Relaxed structures: Ru(0001) on La-ended La2SiO5(010) (X1 oxyorthosilicate structure)

The metal film is strained to fit the substrate, and the learned potential PET-MAD placed it. DFT then relaxed the substrate's upper half and the film's two nearest planes, with the rest of the film rigid.

The substrate's slab alone (16 La, 40 O and 8 Si atoms), relaxed in r2SCAN+rVV10:
64
Lattice="7.0313 0 0 2.9526 8.806 0 0 0 34.1841" pbc="T T F"
O 2.617 0.568 5.5
O 3.69 7.233 5.8
O 7.977 7.459 6.141
Si 4.414 8.622 6.276
O 2.102 5.086 6.354
La 6.723 4.484 6.644
Si 2.289 6.706 6.583
O 7.289 0.803 6.786
La 4.588 0.858 6.802
O 4.977 3.192 6.811
O 5.32 8.224 7.728
O 2.571 6.842 8.183
La 3.194 4.381 8.369
O 5.388 5.584 8.367
O 7.787 3.578 8.479
O 3.207 1.915 8.947
Si 5.433 7.104 8.93
La 0.941 1.282 8.968
O 5.58 0.983 9.232
O 6.78 7.083 9.864
O 4.339 7.59 10.015
Si 4.402 1.766 10.079
O 4.752 3.325 10.448
La 6.888 4.609 10.467
O 2.148 5.282 10.501
La 9.002 7.651 10.564
O 0.614 0.857 11.379
O 4.041 0.889 11.376
La 5.482 7.832 12.122
O 8.11 3.354 12.268
La 3.38 4.519 12.341
O 5.646 5.406 12.32
Si 0.895 1.774 12.667
O 3.283 6.984 12.775
O 7.831 7.571 12.915
O 2.147 1.179 13.518
O 6.706 1.792 13.766
Si 9.061 7.005 13.836
O 4.338 3.321 14.171
La 4.503 0.957 14.342
La 6.569 4.299 14.269
O 1.845 5.434 14.259
O 5.835 7.912 15.052
O 9.223 7.978 15.122
La 0.997 0.975 15.729
O 5.125 5.47 15.907
O 7.824 3.319 16.047
La 3.049 4.144 16.075
Si 5.516 6.99 16.335
O 3.269 1.676 16.451
O 5.813 1.266 16.901
O 4.33 7.793 17.196
O 6.694 6.799 17.457
Si 4.403 1.666 17.665
O 2.128 5.362 17.801
La 8.902 7.662 17.831
O 4.443 3.22 18.178
La 6.877 4.27 18.257
O 4.141 0.523 18.777
La 5.298 7.689 19.444
O 5.494 5.557 19.737
O 3.088 7.181 19.732
O 1.265 3.602 19.756
La 3.172 4.736 19.772

The strained film alone (40 Ru atoms), relaxed in r2SCAN+rVV10:
40
Lattice="7.0313 0 0 2.9526 8.806 0 0 0 34.1841" pbc="T T F"
Ru 4.471 0.44 22.07
Ru 1.954 1.321 22.07
Ru 6.468 2.201 22.07
Ru 3.951 3.082 22.07
Ru 1.434 3.963 22.07
Ru 5.948 4.843 22.07
Ru 3.43 5.724 22.07
Ru 7.944 6.604 22.07
Ru 5.427 7.485 22.07
Ru 2.91 8.366 22.07
Ru 2.958 0.146 24.137
Ru 0.441 1.027 24.137
Ru 4.955 1.908 24.137
Ru 2.438 2.788 24.137
Ru 6.952 3.669 24.137
Ru 4.435 4.55 24.137
Ru 1.917 5.43 24.137
Ru 6.431 6.311 24.137
Ru 3.914 7.191 24.137
Ru 8.428 8.072 24.137
Ru 4.476 0.443 26.27
Ru 1.958 1.324 26.27
Ru 6.472 2.204 26.27
Ru 3.955 3.085 26.27
Ru 1.438 3.966 26.27
Ru 5.952 4.846 26.27
Ru 3.435 5.727 26.27
Ru 7.949 6.607 26.27
Ru 5.431 7.488 26.27
Ru 2.914 8.369 26.27
Ru 2.971 0.15 28.398
Ru 0.454 1.03 28.398
Ru 4.968 1.911 28.398
Ru 2.45 2.792 28.398
Ru 6.965 3.672 28.398
Ru 4.447 4.553 28.398
Ru 1.93 5.433 28.398
Ru 6.444 6.314 28.398
Ru 3.927 7.195 28.398
Ru 8.441 8.075 28.398
